Relaxed structures from a DFT study of Mo on Si's site in SiC (P63mc)

They can include metastable forms and reference structures, such as a clean host or a free molecule. Learned potentials proposed many of the starting structures, and made any amorphous part.

A periodic cell (C48MoSi47, charge +2), relaxed in r2SCAN:
96
Lattice="0 0 10.0772 9.2335 5.3309 0 0 10.6619 0" pbc="T T T"
Si 1.545 2.721 0.018
Si 4.612 2.662 0.007
Si 0.001 5.339 0.006
Si 3.08 5.332 0.007
Si 6.104 5.31 0.017
Si 1.587 7.962 0.016
Si 4.624 7.993 0.005
Si 7.688 8.055 0.016
Si 3.131 10.639 0.017
Si 6.158 10.662 0.008
Si 7.65 13.293 0.017
C -0.001 0 1.902
C 1.543 2.67 1.891
C 4.616 2.666 1.89
C 0 5.332 1.889
C 3.078 5.331 1.889
C 6.148 5.333 1.891
C 1.542 7.99 1.891
C 4.618 7.996 1.889
C 7.691 8.003 1.891
C 3.083 10.663 1.891
C 6.155 10.663 1.889
C 7.692 13.321 1.892
Si 3.082 1.779 2.526
Si 4.606 4.438 2.529
Si 7.651 4.418 2.533
Si 1.538 4.453 2.528
Si 3.087 7.101 2.528
Si 6.149 7.111 2.525
Si 9.232 7.156 2.531
Si 1.579 9.748 2.531
Si 4.626 9.768 2.528
Si 7.692 9.785 2.529
Si 6.145 12.433 2.529
Si 9.232 12.432 2.525
C 0 1.778 4.414
C 3.079 1.777 4.414
C 1.539 4.444 4.416
C 4.615 4.442 4.417
C 7.693 4.442 4.415
C 3.079 7.107 4.416
C 6.154 7.109 4.414
C 1.539 9.773 4.414
C 4.618 9.773 4.416
C 7.694 9.776 4.417
C 6.153 12.439 4.417
C 9.232 12.437 4.414
Si -0.001 0 5.027
Si 1.546 2.671 5.032
Si 4.618 2.667 5.04
Si 0.001 5.33 5.04
Si 3.078 5.331 5.04
Si 6.148 5.335 5.032
Si 1.54 7.988 5.031
Si 4.616 7.997 5.039
Si 7.689 8.002 5.031
Si 3.085 10.665 5.031
Si 6.156 10.662 5.039
Si 7.693 13.319 5.032
C -0.001 0 6.94
C 1.54 2.672 6.925
C 4.616 2.665 6.927
C 0.001 5.333 6.927
C 3.078 5.331 6.926
C 6.149 5.328 6.925
C 1.545 7.993 6.923
C 4.618 7.997 6.927
C 7.695 8.004 6.923
C 3.084 10.658 6.924
C 6.155 10.663 6.926
C 7.689 13.323 6.925
Si 1.56 0.9 7.505
Si 7.675 6.233 7.505
Si 0.001 8.861 7.505
Si 0.002 3.561 7.551
Si 3.084 3.559 7.553
Si 6.152 3.552 7.552
Si 1.542 6.214 7.553
Si 4.61 6.222 7.553
Si 3.084 8.882 7.552
Si 6.152 8.89 7.552
Si 7.694 11.543 7.553
Si 4.623 11.553 7.553
C 0.002 3.562 9.449
C 6.153 3.552 9.449
C 1.544 6.213 9.449
C 4.607 6.222 9.449
C 7.622 6.265 9.43
C 0.003 8.801 9.43
C 3.085 8.882 9.448
C 6.153 8.894 9.448
C 7.693 11.541 9.449
C 1.607 11.588 9.432
C 3.086 3.558 9.451
C 4.623 11.554 9.45
Mo 9.229 5.33 10.021

A periodic cell (C48MoSi47, atomic moments summing to 1.7 μB), relaxed in r2SCAN:
96
Lattice="0 0 10.0772 9.2335 5.3309 0 0 10.6619 0" pbc="T T T"
Si 1.564 2.699 0.006
Si 3.08 5.332 0.002
Si 6.114 5.337 0.005
Si 1.558 7.957 0.005
Si 7.67 8.033 0.004
Si 3.12 10.666 0.005
Si 6.157 10.663 0.003
Si 7.678 13.289 0.005
C 1.54 2.67 1.893
C 4.616 2.666 1.886
C 0 5.332 1.885
C 3.077 5.331 1.889
C 6.15 5.33 1.892
C 1.543 7.992 1.891
C 4.618 7.996 1.885
C 7.694 8.003 1.891
C 3.082 10.66 1.892
C 6.155 10.662 1.889
C 7.69 13.324 1.892
C 0 0 1.991
Si 3.078 1.776 2.519
Si 1.538 4.447 2.52
Si 4.611 4.441 2.52
Si 7.684 4.438 2.538
Si 3.082 7.105 2.521
Si 6.155 7.108 2.518
Si 9.232 7.118 2.538
Si 1.546 9.767 2.538
Si 4.62 9.77 2.52
Si 7.693 9.779 2.521
Si 6.15 12.436 2.521
Si 9.231 12.438 2.518
C 0 1.783 4.437
C 3.076 1.776 4.413
C 1.538 4.448 4.411
C 4.612 4.439 4.411
C 7.688 4.439 4.436
C 3.083 7.105 4.411
C 6.156 7.108 4.411
C 1.543 9.769 4.436
C 4.621 9.77 4.411
C 7.695 9.78 4.411
C 6.149 12.437 4.411
C 9.232 12.439 4.412
Si 1.542 2.674 5.036
Si 4.614 2.665 5.037
Si 0.001 5.333 5.038
Si 3.078 5.331 5.035
Si 6.147 5.33 5.035
Si 1.545 7.989 5.035
Si 4.619 7.995 5.037
Si 7.693 8.006 5.035
Si 3.086 10.659 5.035
Si 6.156 10.663 5.035
Si 7.688 13.321 5.036
Si 0 0 5.058
C 1.544 2.679 6.916
C 4.617 2.665 6.926
C 0.001 5.331 6.926
C 3.079 5.331 6.92
C 6.141 5.328 6.916
C 1.55 7.985 6.916
C 4.617 7.998 6.926
C 7.691 8.013 6.915
C 3.092 10.658 6.915
C 6.156 10.663 6.92
C 7.684 13.316 6.916
C 9.232 5.331 6.982
Si 1.579 0.911 7.539
Si 7.655 6.244 7.538
Si 0.001 8.839 7.538
Si 0.002 3.554 7.555
Si 3.084 3.561 7.557
Si 6.156 3.555 7.554
Si 1.544 6.212 7.557
Si 4.61 6.222 7.557
Si 3.079 8.885 7.556
Si 6.152 8.893 7.557
Si 7.693 11.543 7.557
Si 4.625 11.552 7.557
C 1.687 0.974 9.403
C 7.544 6.308 9.401
C 0.001 8.711 9.401
C 6.138 8.908 9.45
C 0.002 3.55 9.453
C 3.099 3.573 9.451
C 6.162 3.558 9.452
C 1.549 6.193 9.45
C 4.59 6.227 9.451
C 3.076 8.887 9.453
C 7.688 11.524 9.451
C 4.643 11.559 9.451
Mo 9.231 5.33 9.988
Si 4.622 2.668 10.076
Si 0 5.327 10.075
Si 4.614 7.999 10.074

A periodic cell (C48MoSi47, charge -2), relaxed in r2SCAN:
96
Lattice="0 0 10.0772 9.2335 5.3309 0 0 10.6619 0" pbc="T T T"
Si 1.573 2.691 0.026
Si 4.624 2.67 0.008
Si 3.078 5.332 0.014
Si 6.116 5.351 0.023
Si 1.539 7.954 0.025
Si 4.607 8.001 0.006
Si 7.658 8.018 0.025
Si 3.118 10.68 0.026
Si 6.156 10.661 0.014
Si 9.232 10.653 0.006
Si 7.693 13.284 0.024
C 0.004 0.002 1.866
C 1.543 2.676 1.912
C 4.616 2.665 1.9
C 0 5.333 1.899
C 3.079 5.332 1.906
C 6.146 5.329 1.909
C 1.546 7.989 1.91
C 4.619 7.995 1.899
C 7.691 8.006 1.91
C 3.089 10.662 1.911
C 6.157 10.662 1.906
C 7.688 13.319 1.91
Si 3.074 1.776 2.531
Si 1.537 4.447 2.536
Si 4.615 4.44 2.535
Si 7.723 4.459 2.499
Si 0 7.111 2.529
Si 3.08 7.108 2.536
Si 6.158 7.106 2.53
Si 9.232 7.075 2.5
Si 1.51 9.789 2.5
Si 4.618 9.77 2.535
Si 7.696 9.776 2.536
Si 6.152 12.44 2.535
C 3.076 1.776 4.427
C 4.611 4.436 4.425
C 7.694 4.443 4.422
C 1.538 4.452 4.424
C -0.001 7.11 4.425
C 3.086 7.106 4.425
C 6.157 7.107 4.425
C 9.232 7.11 4.425
C 1.542 9.772 4.425
C 4.624 9.768 4.424
C 7.696 9.782 4.425
C 6.146 12.437 4.425
Si 1.531 2.671 5.045
Si 6.156 5.325 5.045
Si 1.544 7.999 5.046
Si 7.699 8 5.046
Si 3.079 10.653 5.045
Si 7.69 13.331 5.045
Si 0.002 0.001 5.08
Si 4.612 2.663 5.06
Si 0 5.337 5.059
Si 3.079 5.332 5.055
Si 4.623 7.994 5.059
Si 6.157 10.662 5.055
C 1.537 2.683 6.918
C 4.615 2.665 6.946
C -0.001 5.329 6.944
C 3.078 5.332 6.935
C 6.141 5.325 6.92
C 1.549 7.984 6.921
C 4.615 7.997 6.944
C 7.689 8.011 6.922
C 3.092 10.652 6.918
C 6.157 10.662 6.935
C 7.681 13.318 6.92
C 0.003 10.662 6.976
Si 1.576 0.91 7.584
Si -0.001 3.539 7.574
Si 3.076 3.558 7.573
Si 6.169 3.562 7.574
Si 1.541 6.218 7.572
Si 4.615 6.218 7.572
Si 7.662 6.237 7.589
Si 3.065 8.891 7.574
Si 6.156 8.889 7.572
Si 4.619 11.548 7.573
Si 7.693 11.55 7.573
Si 9.232 14.177 7.589
C 1.78 1.028 9.393
C 7.459 6.352 9.397
C 9.231 13.948 9.398
C -0.001 3.541 9.471
C 3.106 3.584 9.465
C 6.166 3.56 9.471
C 1.552 6.178 9.465
C 4.576 6.228 9.467
C 3.066 8.892 9.47
C 6.127 8.917 9.464
C 7.681 11.511 9.467
C 4.658 11.56 9.464
Mo 0.011 0.007 9.646

A periodic cell (C48MoSi47, charge -2, atomic moments summing to 1.4 μB), relaxed in r2SCAN:
96
Lattice="0 0 10.0772 9.2335 5.3309 0 0 10.6619 0" pbc="T T T"
Si 1.562 2.705 0.017
Si 3.076 5.341 0.005
Si 6.14 5.339 0.006
Si 1.534 7.964 0.013
Si 4.605 7.996 0
Si 7.666 8.002 0.005
Si 3.114 10.671 0.018
Si 6.154 10.653 0.005
Si 7.676 13.298 0.012
C 1.544 2.681 1.904
C 4.614 2.666 1.887
C 0 5.334 1.889
C 3.079 5.335 1.896
C 6.15 5.329 1.895
C 1.543 7.991 1.9
C 4.619 7.996 1.891
C 7.695 8 1.895
C 0.019 10.663 1.924
C 3.093 10.662 1.904
C 6.159 10.661 1.896
C 7.686 13.32 1.9
Si 0.003 1.751 2.502
Si 3.073 1.777 2.52
Si 1.538 4.448 2.521
Si 4.615 4.442 2.519
Si 7.722 4.458 2.486
Si 3.08 7.108 2.521
Si 6.158 7.103 2.516
Si 1.523 9.786 2.51
Si 4.621 9.771 2.521
Si 7.696 9.774 2.519
Si 6.152 12.437 2.52
Si 9.228 12.443 2.519
C 0.002 1.78 4.428
C 3.074 1.776 4.416
C 4.61 4.437 4.412
C 1.536 4.454 4.413
C 3.084 7.105 4.415
C 6.157 7.105 4.415
C 1.547 9.769 4.435
C 4.624 9.766 4.414
C 7.696 9.778 4.413
C 6.144 12.434 4.412
C 9.231 12.441 4.416
C 7.694 15.102 4.422
Si 1.535 2.675 5.034
Si 4.611 2.663 5.045
Si 0 5.337 5.045
Si 3.078 5.332 5.041
Si 6.155 5.324 5.034
Si 1.545 7.996 5.039
Si 4.621 7.993 5.046
Si 7.698 7.999 5.037
Si 3.084 10.655 5.037
Si 6.156 10.661 5.041
Si 7.686 13.328 5.032
Si 0.002 10.662 5.069
C 1.539 2.688 6.908
C 4.612 2.666 6.931
C 3.076 5.333 6.924
C 6.136 5.324 6.912
C 1.548 7.986 6.917
C 4.614 7.997 6.932
C 7.688 8.014 6.915
C 3.096 10.656 6.912
C 6.154 10.661 6.923
C 9.232 10.664 6.931
C 7.678 13.315 6.909
C 9.23 5.337 6.999
Si 1.591 0.918 7.562
Si 3.077 3.562 7.567
Si 6.158 3.556 7.561
Si 1.54 6.217 7.567
Si 4.61 6.22 7.57
Si 7.644 6.245 7.569
Si 3.067 8.89 7.568
Si 6.151 8.89 7.567
Si 9.231 8.881 7.562
Si 7.69 11.546 7.569
Si 4.621 11.55 7.566
Si 9.229 14.165 7.569
C 1.783 1.043 9.384
C 7.5 6.318 9.393
C 9.206 13.965 9.394
C 3.094 3.593 9.458
C 6.149 3.552 9.454
C 1.545 6.189 9.457
C 4.583 6.225 9.46
C 3.065 8.887 9.46
C 6.129 8.906 9.457
C 9.227 8.883 9.457
C 7.674 11.514 9.46
C 4.651 11.551 9.457
Mo 0.089 10.657 9.789
Si 4.612 2.667 10.071
Si 9.224 10.658 10.074

A periodic cell (C48MoSi47, charge -4), relaxed in r2SCAN:
96
Lattice="0 0 10.0772 9.2335 5.3309 0 0 10.6619 0" pbc="T T T"
Si 1.562 2.688 0.017
Si 3.07 5.338 0
Si 6.143 5.327 0.007
Si 1.53 7.958 0.008
Si 7.66 8.005 0.007
Si 3.113 10.672 0.017
Si 6.155 10.653 0
Si 7.684 13.319 0.008
C 1.548 2.684 1.902
C 4.614 2.664 1.881
C 0.004 5.336 1.887
C 3.082 5.335 1.894
C 6.148 5.329 1.894
C 1.548 7.992 1.897
C 4.624 7.997 1.889
C 7.695 8.005 1.896
C 0.024 10.673 1.863
C 3.099 10.659 1.902
C 6.162 10.663 1.895
C 7.69 13.32 1.896
Si 7.738 15.127 2.441
Si 0.012 1.738 2.48
Si 3.071 1.774 2.514
Si 1.54 4.447 2.513
Si 4.617 4.444 2.516
Si 3.087 7.107 2.517
Si 6.158 7.1 2.514
Si 1.511 9.802 2.485
Si 4.623 9.771 2.514
Si 7.698 9.779 2.518
Si 6.158 12.439 2.515
Si 9.228 12.446 2.514
C 3.072 1.774 4.413
C 4.609 4.434 4.41
C 7.694 4.442 4.399
C 1.535 4.454 4.409
C 0 7.113 4.413
C 3.087 7.106 4.412
C 6.16 7.105 4.413
C 9.232 7.113 4.411
C 1.544 9.769 4.413
C 4.625 9.764 4.41
C 7.697 9.781 4.412
C 6.145 12.436 4.41
Si 1.53 2.671 5.034
Si 4.609 2.661 5.046
Si 0.001 5.34 5.048
Si 3.08 5.332 5.04
Si 6.162 5.322 5.031
Si 1.545 8.001 5.037
Si 4.626 7.992 5.048
Si 7.702 7.998 5.037
Si 3.079 10.651 5.034
Si 6.158 10.662 5.041
Si 7.69 13.337 5.03
Si 0.004 0.002 5.066
C 1.535 2.686 6.904
C 4.614 2.664 6.931
C 3.077 5.33 6.919
C 6.141 5.324 6.907
C 1.548 7.983 6.913
C 4.615 7.995 6.931
C 7.688 8.009 6.912
C 3.095 10.648 6.905
C 6.155 10.661 6.92
C 9.232 10.661 6.932
C 7.68 13.317 6.906
C 0.007 10.664 6.957
Si 1.581 0.913 7.577
Si 3.073 3.556 7.563
Si 6.168 3.56 7.561
Si 1.542 6.217 7.561
Si 4.614 6.216 7.566
Si 7.666 6.229 7.581
Si 3.064 8.89 7.565
Si 6.156 8.887 7.561
Si 9.232 8.868 7.564
Si 4.617 11.545 7.563
Si 7.691 11.55 7.566
Si 9.228 14.184 7.581
C 1.818 1.049 9.381
C 6.139 3.545 9.448
C 7.441 6.344 9.381
C 9.215 13.935 9.384
C 3.09 3.593 9.453
C 1.542 6.18 9.451
C 4.573 6.221 9.459
C 3.065 8.881 9.457
C 6.124 8.909 9.453
C 9.223 8.877 9.457
C 4.656 11.543 9.452
C 7.673 11.514 9.459
Mo 0.039 0.023 9.616
Si 4.605 2.659 10.062
Si 4.601 7.992 10.071
Si 9.221 10.653 10.07

A periodic cell (C48MoSi47, charge -4, atomic moments summing to 2.8 μB), relaxed in r2SCAN:
96
Lattice="0 0 10.0772 9.2335 5.3309 0 0 10.6619 0" pbc="T T T"
Mo 0.007 0.01 0.041
Si 6.168 10.664 -0.001
C 1.551 2.676 1.896
C 0.002 5.331 1.885
C 3.078 5.331 1.889
C 6.145 5.332 1.893
C 1.545 7.984 1.895
C 4.617 7.997 1.885
C 7.686 8.008 1.894
C 3.094 10.666 1.897
C 6.157 10.662 1.89
C 4.62 13.328 1.885
C 7.691 13.318 1.892
C -0.001 -0.001 2.123
Si 3.077 1.777 2.519
Si 1.538 4.44 2.515
Si 4.614 4.441 2.515
Si 7.693 4.443 2.511
Si 3.074 7.105 2.515
Si 6.155 7.106 2.516
Si 9.23 7.106 2.51
Si 1.535 9.773 2.512
Si 4.615 9.774 2.515
Si 7.691 9.771 2.515
Si 6.154 12.437 2.516
Si 9.232 12.44 2.515
C 3.063 1.768 4.415
C 1.527 4.45 4.409
C 4.596 4.43 4.407
C 7.658 4.422 4.426
C 3.081 7.098 4.407
C 6.153 7.1 4.413
C 9.224 7.129 4.427
C 1.552 9.755 4.428
C 4.616 9.76 4.409
C 7.687 9.783 4.407
C 6.135 12.427 4.408
C 9.225 12.442 4.412
Si 1.524 2.672 5.041
Si 4.603 2.657 5.046
Si 3.07 5.327 5.043
Si 6.142 5.314 5.042
Si 9.223 5.325 5.02
Si 1.547 7.995 5.042
Si 4.619 7.987 5.045
Si 7.697 8.005 5.04
Si 3.076 10.645 5.043
Si 6.148 10.657 5.043
Si 9.226 10.669 5.045
Si 7.673 13.326 5.042
C 1.533 2.679 6.911
C 4.609 2.661 6.927
C 3.068 5.329 6.925
C 6.133 5.326 6.911
C 9.225 5.326 6.926
C 1.549 7.988 6.91
C 4.621 7.986 6.928
C 7.693 8.011 6.908
C 3.086 10.65 6.913
C 6.149 10.655 6.925
C 9.226 10.67 6.928
C 7.678 13.311 6.91
Si 0 3.556 7.549
Si 6.155 3.554 7.547
Si 7.669 6.234 7.544
Si 9.232 14.187 7.545
Si 1.564 0.903 7.558
Si 3.072 3.554 7.568
Si 1.539 6.225 7.569
Si 4.612 6.215 7.571
Si 3.08 8.882 7.55
Si 6.161 8.882 7.569
Si 4.614 11.546 7.568
Si 7.689 11.55 7.57
C 0.016 3.574 9.443
C 6.157 3.556 9.441
C 7.518 6.338 9.358
C 0.015 8.677 9.361
C 3.103 8.889 9.444
C 1.75 11.671 9.368
C 3.102 3.587 9.46
C 1.564 6.207 9.461
C 4.602 6.222 9.463
C 6.158 8.913 9.461
C 7.689 11.538 9.463
C 4.659 11.555 9.46
Si 1.549 2.664 10.075
Si 4.621 2.668 10.066
Si 0.007 5.342 10.067
Si 3.086 5.34 10.076
Si 6.178 5.339 10.071
Si 1.544 8.011 10.074
Si 4.63 7.999 10.067
Si 7.71 7.993 10.074
Si 3.085 10.672 10.076
Si 7.713 13.345 10.071

A periodic cell (C48MoSi47, charge -3, atomic moments summing to 0.5 μB), relaxed in r2SCAN:
96
Lattice="0 0 10.0772 9.2335 5.3309 0 0 10.6619 0" pbc="T T T"
Si 1.568 2.692 0.023
Si 3.073 5.337 0.011
Si 6.129 5.34 0.013
Si 1.534 7.956 0.018
Si 4.604 7.996 0.003
Si 7.657 8.012 0.017
Si 3.117 10.676 0.023
Si 6.157 10.657 0.011
Si 9.225 10.654 0.002
Si 7.689 13.301 0.014
C 0.016 0.008 1.865
C 1.547 2.68 1.91
C 4.617 2.666 1.894
C 0.002 5.333 1.897
C 3.08 5.335 1.905
C 6.147 5.33 1.903
C 1.547 7.991 1.906
C 4.62 7.998 1.897
C 7.694 8.006 1.905
C 3.094 10.662 1.91
C 6.16 10.662 1.905
C 7.689 13.32 1.904
Si 0.005 1.743 2.493
Si 3.075 1.776 2.526
Si 1.539 4.447 2.53
Si 4.617 4.443 2.529
Si 7.732 4.464 2.473
Si 3.082 7.109 2.53
Si 6.158 7.104 2.523
Si 1.512 9.795 2.495
Si 4.62 9.772 2.53
Si 7.697 9.776 2.531
Si 6.155 12.44 2.529
Si 9.231 12.444 2.524
C 3.076 1.776 4.423
C 4.611 4.436 4.422
C 7.696 4.443 4.411
C 1.537 4.453 4.422
C -0.001 7.11 4.421
C 3.085 7.107 4.423
C 6.157 7.107 4.42
C 9.232 7.113 4.421
C 1.543 9.77 4.422
C 4.624 9.768 4.422
C 7.697 9.78 4.423
C 6.146 12.437 4.422
Si 1.531 2.671 5.044
Si 6.161 5.325 5.042
Si 1.543 8.001 5.046
Si 7.7 7.997 5.046
Si 3.078 10.653 5.044
Si 7.691 13.335 5.041
Si 0.004 0.002 5.077
Si 4.612 2.663 5.058
Si 0 5.338 5.058
Si 3.08 5.333 5.053
Si 4.623 7.993 5.058
Si 6.158 10.662 5.053
C 1.535 2.687 6.915
C 4.616 2.665 6.943
C 3.078 5.331 6.932
C 6.141 5.324 6.917
C 1.546 7.984 6.922
C 4.614 7.997 6.941
C 7.687 8.008 6.922
C 3.094 10.649 6.915
C 6.155 10.662 6.932
C 9.232 10.659 6.942
C 7.681 13.318 6.916
C 0.009 10.665 6.967
Si 1.58 0.913 7.583
Si 3.075 3.556 7.573
Si 6.171 3.563 7.573
Si 1.541 6.218 7.57
Si 4.615 6.218 7.572
Si 7.665 6.229 7.592
Si 3.063 8.891 7.574
Si 6.155 8.887 7.57
Si 9.231 8.868 7.574
Si 4.617 11.547 7.573
Si 7.692 11.55 7.573
Si 9.227 14.184 7.591
C 1.808 1.045 9.388
C 7.449 6.347 9.394
C 9.222 13.94 9.395
C 3.098 3.592 9.464
C 6.151 3.552 9.464
C 1.546 6.178 9.461
C 4.572 6.225 9.466
C 3.066 8.886 9.468
C 6.123 8.914 9.462
C 9.227 8.875 9.468
C 7.676 11.511 9.466
C 4.659 11.552 9.464
Mo 0.036 0.02 9.631
Si 4.614 2.666 10.076

A periodic cell (C48MoSi47, charge -1, atomic moments summing to 0.9 μB), relaxed in r2SCAN:
96
Lattice="0 0 10.0772 9.2335 5.3309 0 0 10.6619 0" pbc="T T T"
Si 1.57 2.682 0.011
Si 4.625 2.671 -0.001
Si 3.081 5.328 0.004
Si 6.12 5.346 0.016
Si 1.562 7.949 0.015
Si 7.664 8.039 0.015
Si 3.107 10.682 0.011
Si 6.154 10.666 0.004
Si 7.688 13.289 0.017
C 1.542 2.672 1.897
C 4.618 2.666 1.889
C 0.002 5.332 1.888
C 3.079 5.331 1.894
C 6.148 5.333 1.9
C 9.228 5.328 1.917
C 1.548 7.992 1.9
C 4.619 7.998 1.888
C 7.694 8.007 1.901
C 3.084 10.663 1.896
C 6.156 10.663 1.893
C 7.693 13.32 1.9
Si 0.002 1.756 2.512
Si 3.076 1.777 2.518
Si 1.538 4.445 2.522
Si 4.615 4.441 2.524
Si 7.707 4.45 2.513
Si 0.002 7.109 2.52
Si 3.083 7.107 2.524
Si 6.156 7.109 2.52
Si 1.522 9.787 2.512
Si 4.617 9.772 2.522
Si 7.696 9.779 2.524
Si 6.153 12.438 2.524
C 3.077 1.777 4.414
C 1.537 4.449 4.413
C 4.611 4.437 4.414
C 7.688 4.439 4.433
C 0.001 7.108 4.415
C 3.086 7.104 4.413
C 6.155 7.109 4.415
C 9.23 7.108 4.429
C 1.538 9.771 4.429
C 4.621 9.77 4.413
C 7.695 9.783 4.413
C 6.149 12.437 4.414
Si 1.536 2.671 5.035
Si 4.615 2.664 5.044
Si 0 5.335 5.044
Si 3.079 5.331 5.04
Si 6.151 5.327 5.036
Si 1.547 7.993 5.033
Si 4.62 7.995 5.044
Si 7.694 8.005 5.034
Si 3.081 10.658 5.035
Si 6.156 10.663 5.04
Si 7.689 13.324 5.036
Si 9.231 5.33 5.07
C 1.542 2.686 6.912
C 4.619 2.667 6.931
C 0.001 5.332 6.931
C 3.081 5.331 6.923
C 6.14 5.327 6.915
C 1.553 7.982 6.91
C 4.617 7.997 6.932
C 7.689 8.016 6.91
C 3.096 10.656 6.912
C 6.157 10.664 6.923
C 7.684 13.316 6.915
C 0.006 0.004 7.003
Si 1.59 0.919 7.562
Si 0.001 3.551 7.56
Si 3.083 3.56 7.562
Si 6.167 3.56 7.564
Si 1.546 6.214 7.561
Si 4.612 6.22 7.563
Si 7.648 6.248 7.557
Si 0.001 8.831 7.557
Si 3.075 8.888 7.56
Si 6.154 8.894 7.561
Si 7.693 11.546 7.563
Si 4.625 11.552 7.562
C 1.711 0.989 9.399
C 7.493 6.351 9.392
C 0.012 8.643 9.391
C 0.004 3.547 9.458
C 3.103 3.575 9.454
C 6.171 3.563 9.46
C 1.556 6.182 9.454
C 4.584 6.227 9.457
C 3.074 8.893 9.458
C 6.132 8.918 9.454
C 7.686 11.518 9.457
C 4.648 11.562 9.454
Mo 9.177 15.956 9.801
Si 0.002 5.324 10.075
Si 4.612 8.001 10.075

A periodic cell (C48MoSi47, charge -1, atomic moments summing to 2.2 μB), relaxed in r2SCAN:
96
Lattice="0 0 10.0772 9.2335 5.3309 0 0 10.6619 0" pbc="T T T"
Si 1.563 2.694 0.004
Si 3.081 5.335 0.003
Si 6.144 5.324 0.003
Si 3.115 10.67 0.004
Si 6.16 10.662 0.003
Si 7.683 13.32 0.004
C 1.545 2.677 1.894
C 4.617 2.666 1.884
C 0.002 5.332 1.886
C 3.079 5.333 1.89
C 6.148 5.333 1.893
C 1.545 7.996 1.891
C 4.619 7.998 1.886
C 7.697 8.001 1.89
C 3.09 10.661 1.894
C 6.158 10.662 1.89
C 7.692 13.319 1.894
C 0.017 10.671 2.014
Si 0.008 1.782 2.537
Si 3.076 1.777 2.517
Si 1.54 4.448 2.517
Si 4.613 4.443 2.517
Si 7.699 4.444 2.501
Si 3.083 7.106 2.517
Si 6.155 7.105 2.515
Si 1.547 9.777 2.539
Si 4.622 9.772 2.517
Si 7.695 9.779 2.517
Si 6.154 12.436 2.517
Si 9.231 12.44 2.515
C 3.072 1.775 4.413
C 1.536 4.449 4.412
C 4.607 4.436 4.409
C 7.684 4.437 4.424
C 3.082 7.104 4.411
C 6.156 7.107 4.412
C 9.231 7.117 4.44
C 1.546 9.767 4.44
C 4.62 9.768 4.412
C 7.693 9.78 4.41
C 6.145 12.435 4.41
C 9.232 12.44 4.412
Si 1.538 2.675 5.038
Si 4.612 2.663 5.038
Si 3.078 5.33 5.036
Si 6.149 5.324 5.031
Si 1.545 7.99 5.037
Si 4.619 7.993 5.039
Si 7.692 8.005 5.037
Si 3.085 10.658 5.038
Si 6.154 10.662 5.037
Si 9.232 10.666 5.039
Si 7.685 13.325 5.031
Si 9.229 5.329 5.054
C 1.541 2.682 6.916
C 4.614 2.664 6.924
C 3.078 5.331 6.921
C 6.139 5.326 6.91
C 1.55 7.983 6.915
C 4.616 7.995 6.927
C 7.689 8.012 6.915
C 3.092 10.656 6.917
C 6.155 10.662 6.921
C 9.232 10.663 6.927
C 7.681 13.315 6.91
C 0.001 0 6.978
Si 7.653 6.241 7.542
Si 9.231 14.169 7.543
Si 1.581 0.913 7.554
Si 3.082 3.559 7.563
Si 6.154 3.553 7.554
Si 1.542 6.213 7.562
Si 4.611 6.219 7.567
Si 3.077 8.884 7.559
Si 6.152 8.891 7.562
Si 9.232 8.885 7.559
Si 7.691 11.546 7.567
Si 4.623 11.551 7.563
C 1.72 0.995 9.4
C 6.148 3.549 9.444
C 7.52 6.315 9.388
C 9.228 14.016 9.389
C 0 3.553 9.454
C 3.095 3.581 9.454
C 1.548 6.191 9.453
C 4.593 6.222 9.459
C 3.077 8.886 9.454
C 6.135 8.908 9.453
C 7.684 11.529 9.459
C 4.648 11.552 9.454
Mo 9.224 5.324 9.998
Si 4.616 2.666 10.07
Si 1.552 7.96 10.076
Si 4.612 7.994 10.074
Si 7.67 8.026 10.075
Si 9.228 10.66 10.074

A periodic cell (C48MoSi47, charge +1, atomic moments summing to 0.9 μB), relaxed in r2SCAN:
96
Lattice="0 0 10.0772 9.2335 5.3309 0 0 10.6619 0" pbc="T T T"
Si 1.558 2.708 0.011
Si 4.617 2.667 0.004
Si 0.004 5.333 0.005
Si 3.084 5.331 0.007
Si 6.114 5.328 0.011
Si 1.583 7.953 0.015
Si 4.621 8.002 0.004
Si 7.679 8.056 0.014
Si 3.116 10.659 0.01
Si 6.154 10.666 0.007
Si 7.664 13.289 0.014
C 1.539 2.667 1.891
C 4.616 2.666 1.889
C 0.001 5.332 1.89
C 3.078 5.33 1.891
C 6.148 5.331 1.892
C 1.545 7.992 1.896
C 4.618 7.997 1.889
C 7.694 8.003 1.895
C 3.079 10.662 1.89
C 6.154 10.661 1.891
C 7.689 13.32 1.895
C 9.218 15.974 1.958
Si -0.001 1.8 2.534
Si 3.079 1.778 2.521
Si 1.538 4.449 2.525
Si 4.607 4.439 2.525
Si 7.659 4.423 2.548
Si 3.084 7.103 2.528
Si 6.152 7.11 2.524
Si 1.562 9.759 2.54
Si 4.621 9.77 2.524
Si 7.693 9.782 2.528
Si 6.147 12.432 2.526
Si 9.232 12.435 2.526
C 3.078 1.777 4.412
C 1.538 4.446 4.414
C 4.612 4.441 4.415
C 7.684 4.436 4.435
C 3.08 7.106 4.418
C 6.154 7.108 4.415
C 9.232 7.107 4.425
C 1.54 9.77 4.429
C 4.619 9.771 4.413
C 7.694 9.777 4.417
C 6.151 12.436 4.416
C 9.232 12.438 4.417
Si 1.544 2.673 5.032
Si 4.616 2.666 5.039
Si 0.001 5.331 5.042
Si 3.078 5.331 5.04
Si 6.145 5.331 5.038
Si 1.542 7.988 5.038
Si 4.617 7.997 5.041
Si 7.689 8.003 5.035
Si 3.087 10.662 5.032
Si 6.156 10.662 5.039
Si 7.69 13.318 5.04
Si 9.23 15.989 5.043
C 1.543 2.678 6.916
C 4.619 2.668 6.926
C 0.001 5.331 6.929
C 3.079 5.332 6.925
C 6.145 5.329 6.923
C 1.546 7.991 6.928
C 4.617 7.999 6.929
C 7.693 8.008 6.923
C 3.091 10.659 6.916
C 6.156 10.664 6.925
C 7.688 13.32 6.928
C 9.232 5.33 6.96
Si 1.572 0.908 7.515
Si 7.666 6.238 7.522
Si 0.001 8.854 7.528
Si 0.004 3.557 7.555
Si 3.085 3.56 7.554
Si 6.155 3.555 7.556
Si 1.543 6.213 7.558
Si 4.611 6.224 7.556
Si 3.083 8.887 7.556
Si 6.152 8.893 7.557
Si 7.695 11.543 7.559
Si 4.624 11.555 7.553
C 1.633 0.954 9.398
C 7.595 6.307 9.419
C 0.016 8.75 9.435
C 4.629 11.56 9.45
C 0.006 3.559 9.454
C 3.094 3.566 9.45
C 6.162 3.559 9.454
C 1.552 6.199 9.453
C 4.604 6.229 9.452
C 3.083 8.889 9.453
C 6.144 8.907 9.451
C 7.692 11.531 9.454
Mo 9.222 15.982 10.016
